Relaxed point defects in BeThN2 (P21)

Each is one defect in a periodic cell, named by the atoms that it adds and removes. Nearby atoms may have rearranged, and its site needn't be the most stable one. Unless it was free, the lattice is the bulk crystal's, which may come from another functional.

One N vacancy (Be16N31Th16, net moment 1 μB), relaxed in r2SCANh:
63
Lattice="-6.6085 5.1491 -5.6724 -6.6085 -5.1491 -5.6724 -1.4624 -10.2982 10.8995" pbc="T T T"
N -10.698 1.24 -8.985
Th -8.894 1.253 -7.413
Be -9.951 -1.207 -6.523
N -6.844 0.096 -5.855
N -10 -2.483 -5.572
Be -10.586 -3.868 -4.941
Be -6.905 -3.829 -4.855
Be -6.85 1.338 -4.825
Th -11.631 -6.563 -4.25
Th -7.915 -6.417 -4.05
Th -7.972 -1.257 -4.126
N -11.424 -3.879 -3.511
N -7.758 -3.888 -3.431
N -7.729 1.313 -3.411
N -4.081 1.259 -3.291
N -9.876 -6.549 -2.629
N -6.198 -6.448 -2.477
N -6.189 -1.281 -2.462
Th -9.648 -3.846 -1.899
Th -6.001 -3.791 -1.809
Th -5.993 1.296 -1.786
Th -2.325 1.236 -1.654
Be -10.694 -6.434 -1.175
Be -7.088 -1.23 -1.058
Be -6.995 -6.376 -1.017
Be -3.44 -1.332 -0.991
N -7.737 -5.034 -0.486
N -3.972 0.027 -0.281
N -0.393 0.102 -0.246
N -10.638 -7.647 -0.108
N -3.613 -2.696 -0.144
N -6.953 -7.608 0.032
N -7.027 -2.459 -0.003
Be -11.325 -8.993 0.468
Be -7.644 -8.968 0.595
Be -7.661 -3.832 0.591
Be -3.93 -4.041 0.658
Th -12.343 -11.578 1.288
Th -8.694 -6.432 1.344
Th -8.683 -11.597 1.373
Th -5.03 -6.51 1.529
N -8.47 -9.043 2.031
N -4.861 -3.981 2.048
N -8.5 -3.895 2.029
N -6.901 -11.635 2.97
N -10.568 -11.529 2.952
N -6.939 -6.465 2.99
N -3.22 -6.499 3.142
Th -6.726 -3.903 3.641
Th -6.699 -9.036 3.658
Th -3.062 -3.902 3.719
Be -7.718 -11.572 4.416
Be -7.774 -6.409 4.421
Be -4.088 -6.42 4.558
N -4.719 -10.205 5.112
N -4.801 -5.067 5.09
N -1.133 -5.021 5.199
N -7.675 -12.788 5.473
N -7.672 -7.595 5.498
N -4.005 -7.618 5.633
Be -4.673 -8.984 6.186
Th -5.755 -11.579 6.891
N -3.977 -11.598 8.525
